Relaxed structures: I41/amd Sn(100) on P42/mnm TaO2(101)

6 cells of Sn(100) on 4 of TaO2(101), with [013] along [10-1]; the film is strained by +3.5% and −2.1% in the plane and +0.3% along its normal. The learned potential PET-MAD placed the film on the substrate, for up to three pairs of terminations. DFT then relaxed up to 6 Å on each side of the interface, with the rest of the substrate held and the rest of the film rigid, and the same atoms of each slab alone.

The interface (O80Sn48Ta40), relaxed in r2SCAN+rVV10:
168
Lattice="0 11.4236 0 -9.896 -5.7118 0 0 0 35.84" pbc="T T F"
O -8.772 -3.804 6.689
O -8.538 -0.945 6.684
O -3.59 -0.944 6.684
O -8.772 1.908 6.689
O -3.824 1.908 6.689
O -8.538 4.767 6.684
O -3.59 4.767 6.684
O -3.824 7.62 6.689
Ta -9.723 -5.447 7.454
Ta -7.594 -2.589 7.459
Ta -9.723 0.265 7.454
Ta -4.775 0.265 7.454
Ta -7.594 3.123 7.459
Ta -2.646 3.123 7.459
Ta -4.775 5.977 7.454
Ta -2.646 8.835 7.459
O -6.033 -1.316 7.876
O -6.333 1.541 7.888
O -1.385 1.541 7.888
O -6.033 4.396 7.876
O -1.085 4.396 7.876
O -6.333 7.253 7.888
O -1.385 7.253 7.888
O -1.085 10.107 7.876
O -8.523 -2.344 9.221
O -8.798 0.512 9.216
O -3.85 0.512 9.216
O -8.523 3.368 9.221
O -3.575 3.368 9.221
O -8.798 6.224 9.216
O -3.85 6.224 9.216
O -3.575 9.08 9.221
Ta -7.329 -3.936 9.716
Ta -5.043 -1.083 9.712
Ta -7.329 1.776 9.716
Ta -2.381 1.776 9.716
Ta -5.043 4.629 9.712
Ta -0.095 4.629 9.712
Ta -2.381 7.488 9.716
Ta -0.095 10.341 9.712
O -5.923 -2.834 10.555
O -6.448 0.023 10.553
O -1.5 0.023 10.553
O -5.923 2.878 10.555
O -0.975 2.878 10.555
O -6.448 5.735 10.553
O -1.5 5.735 10.553
O -0.975 8.589 10.555
O -8.368 -4.036 11.578
O -8.95 -1.182 11.577
O -4.002 -1.182 11.577
O -8.368 1.676 11.578
O -3.42 1.676 11.578
O -8.95 4.53 11.577
O -4.002 4.53 11.577
O -3.42 7.388 11.578
Ta -7.422 -0.005 12.332
Ta -2.474 -0.005 12.332
Ta -4.948 2.851 12.332
Ta 0 2.851 12.332
Ta -7.422 5.707 12.332
Ta -2.474 5.707 12.332
Ta -4.948 8.563 12.332
Ta 0 8.563 12.332
O -6.382 -1.655 12.901
O -5.984 1.199 12.901
O -1.048 1.213 12.891
O -6.381 4.059 12.897
O -1.419 4.073 12.895
O -5.985 6.911 12.9
O -1.048 6.925 12.891
O -1.421 9.785 12.89
O -8.824 -2.602 14.127
O -8.503 0.263 14.123
O -3.538 0.256 14.13
O -8.826 3.111 14.126
O -3.864 3.118 14.126
O -8.5 5.971 14.127
O -3.537 5.97 14.132
O -3.862 8.828 14.122
Ta -7.378 -1.331 14.682
Ta -2.416 -1.336 14.68
Ta -4.99 1.523 14.684
Ta -0.053 1.521 14.679
Ta -7.374 4.375 14.682
Ta -2.416 4.378 14.683
Ta -4.989 7.234 14.679
Ta -0.056 7.234 14.683
O -6.48 -3.12 15.455
O -5.88 -0.269 15.456
O -0.939 -0.256 15.496
O -6.484 2.586 15.459
O -1.53 2.597 15.496
O -5.883 5.447 15.455
O -0.941 5.457 15.5
O -1.529 8.314 15.499
O -8.415 -1.374 16.542
O -3.403 -1.38 16.546
O -8.412 4.329 16.543
O -3.959 7.192 16.549
O -8.962 -4.234 16.552
O -8.961 1.478 16.551
O -3.949 1.474 16.55
O -3.406 4.338 16.553
Ta -7.41 -3.303 17.269
Ta -4.957 -0.453 17.28
Ta -7.409 2.405 17.286
Ta -2.451 2.439 17.311
Ta -4.96 5.263 17.281
Ta -0.011 5.3 17.319
Ta -2.465 8.155 17.312
Ta -0.01 11.005 17.308
O -5.994 -1.892 17.649
O -6.364 0.966 17.643
O -6.003 3.826 17.645
O -6.379 6.677 17.644
O -1.422 0.993 17.776
O -1.048 3.852 17.769
O -1.427 6.71 17.768
O -1.043 9.564 17.769
Sn -8.612 0.09 19.995
Sn -3.755 2.954 19.995
Sn -8.644 5.785 20.006
Sn -3.689 8.701 20.006
Sn -7.701 -2.772 20.124
Sn -4.718 0.123 20.14
Sn -4.718 5.864 20.138
Sn -7.595 2.941 20.161
Sn -1.757 5.689 20.549
Sn -1.742 -0.065 20.614
Sn -0.749 2.837 20.584
Sn -0.68 8.489 20.579
Sn -7.113 -2.59 23.027
Sn -5.268 -0.168 23.046
Sn -8.796 0.246 23.041
Sn -3.88 3.181 23.012
Sn -8.489 5.532 23.018
Sn -5.433 6.05 23.044
Sn -6.917 2.652 23.064
Sn -3.556 8.47 23.052
Sn -0.154 2.538 23.346
Sn -1.875 5.416 23.341
Sn -0.589 9.005 23.342
Sn -2.328 0.448 23.353
Sn -6.886 -3.02 26.127
Sn -8.535 -0.164 26.127
Sn -1.938 -0.164 26.127
Sn -5.49 0.278 26.123
Sn -3.587 2.691 26.127
Sn -7.139 3.134 26.123
Sn -0.542 3.134 26.123
Sn -5.237 5.547 26.127
Sn -8.788 5.99 26.123
Sn -2.191 5.99 26.123
Sn -0.289 8.403 26.127
Sn -3.84 8.846 26.123
Sn -7.07 -2.678 29.076
Sn -5.285 -0.064 29.072
Sn -8.719 0.178 29.076
Sn -2.122 0.178 29.076
Sn -6.935 2.792 29.072
Sn -0.338 2.792 29.072
Sn -3.771 3.034 29.076
Sn -8.584 5.648 29.072
Sn -1.987 5.648 29.072
Sn -5.42 5.89 29.076
Sn -3.636 8.504 29.072
Sn -0.472 8.746 29.076

The strained slab of I41/amd Sn(100) alone (Sn48), relaxed in r2SCAN+rVV10:
48
Lattice="0 11.4236 0 -9.896 -5.7118 0 0 0 22.4" pbc="T T F"
Sn -7.086 -2.569 6.791
Sn -5.265 -0.015 6.79
Sn -8.739 0.276 6.792
Sn -2.141 0.276 6.792
Sn -6.919 2.834 6.79
Sn -0.322 2.834 6.79
Sn -3.787 3.142 6.791
Sn -8.563 5.697 6.79
Sn -1.966 5.697 6.791
Sn -5.44 5.988 6.792
Sn -3.62 8.546 6.79
Sn -0.489 8.854 6.791
Sn -7.096 -2.553 9.715
Sn -5.258 -0.051 9.713
Sn -8.746 0.306 9.715
Sn -2.149 0.306 9.715
Sn -6.905 2.806 9.713
Sn -0.307 2.807 9.713
Sn -3.798 3.159 9.715
Sn -8.556 5.661 9.713
Sn -1.959 5.661 9.713
Sn -5.447 6.018 9.715
Sn -3.606 8.518 9.713
Sn -0.499 8.87 9.715
Sn -6.876 -2.959 12.666
Sn -8.525 -0.103 12.666
Sn -1.928 -0.103 12.666
Sn -5.479 0.34 12.663
Sn -3.577 2.753 12.666
Sn -7.129 3.196 12.663
Sn -0.532 3.196 12.663
Sn -5.227 5.609 12.666
Sn -8.778 6.052 12.663
Sn -2.181 6.052 12.663
Sn -0.279 8.465 12.666
Sn -3.83 8.908 12.663
Sn -7.06 -2.616 15.616
Sn -5.275 -0.003 15.611
Sn -8.709 0.24 15.616
Sn -2.111 0.24 15.616
Sn -6.925 2.853 15.611
Sn -0.327 2.853 15.611
Sn -3.761 3.095 15.616
Sn -8.574 5.709 15.611
Sn -1.977 5.709 15.611
Sn -5.41 5.951 15.616
Sn -3.626 8.565 15.611
Sn -0.462 8.807 15.616
